Relaxed crystal structures

Zr5Sb3S (P63/mcm), relaxed in r2SCAN:
{"group": "P6_3/mcm", "cell": {"a": 8.463, "c": 6.089}, "sites": [["Zr", "4d", "1/3", "2/3", 0], ["Zr", "6g", 0.2507, 0, 0.25], ["Sb", "6g", 0.6022, 0, 0.25], ["S", "2b", 0, 0, 0]]}

Zr4Zn2S (C2/m), relaxed in r2SCAN:
{"group": "C2/m", "cell": {"a": 10.921, "b": 3.77, "c": 7.939, "beta": 123.76}, "sites": [["Zr", "4i", 0.0923, 0, 0.3717], ["Zr", "4i", 0.323, 0, 0.9152], ["Zn", "4i", 0.376, 0, 0.339], ["S", "2a", 0, 0, 0]]}

Zr4Zn2S (Fd-3m), relaxed in r2SCAN:
{"group": "Fd-3m", "origin": 2, "cell": {"a": 12.992}, "sites": [["Zr", "48f", 0.3267, 0.125, 0.125], ["Zr", "16d", 0.5, 0.5, 0.5], ["Zn", "32e", 0.2817, 0.2817, 0.2817], ["S", "16c", 0, 0, 0]]}

Zr3TlS (Cmcm), relaxed in r2SCAN:
{"group": "Cmcm", "cell": {"a": 3.637, "b": 12.075, "c": 9.672}, "sites": [["Zr", "4c", 0, 0.0438, 0.25], ["Zr", "8f", 0, 0.36, 0.0502], ["Tl", "4c", 0, 0.7407, 0.25], ["S", "4a", 0, 0, 0]]}

Zr2SeS2 (C2/m), relaxed in r2SCAN:
{"group": "C2/m", "cell": {"a": 6.44, "b": 10.974, "c": 6.521, "beta": 111.01}, "sites": [["Zr", "2a", 0, 0, 0], ["Zr", "2d", 0, 0.5, 0.5], ["Zr", "4g", 0, 0.32, 0], ["Se", "4i", 0.2351, 0, 0.7379], ["S", "8j", 0.2406, 0.3328, 0.7466]]}

Zr2SeS2 (Fddd), relaxed in r2SCAN:
{"group": "Fddd", "origin": 2, "cell": {"a": 10.674, "b": 7.322, "c": 22.017}, "sites": [["Zr", "16g", 0.125, 0.125, 0.0355], ["Zr", "16g", 0.125, 0.125, 0.3745], ["Se", "16f", 0.125, 0.3889, 0.125], ["S", "32h", 0.1223, 0.3694, 0.4586]]}

Zr5Se2S4 (C2/m), relaxed in r2SCAN:
{"group": "C2/m", "cell": {"a": 6.334, "b": 11.322, "c": 6.334, "beta": 108.18}, "sites": [["Zr", "2a", 0, 0, 0], ["Zr", "4g", 0, 0.3116, 0], ["Zr", "4h", 0, 0.1848, 0.5], ["Se", "4i", 0.2658, 0, 0.7353], ["S", "8j", 0.2432, 0.3448, 0.7445]]}

Zr5Sn3S (P63/mcm), relaxed in r2SCAN:
{"group": "P6_3/mcm", "cell": {"a": 8.556, "c": 5.989}, "sites": [["Zr", "4d", "1/3", "2/3", 0], ["Zr", "6g", 0.2522, 0, 0.25], ["Sn", "6g", 0.6004, 0, 0.25], ["S", "2b", 0, 0, 0]]}
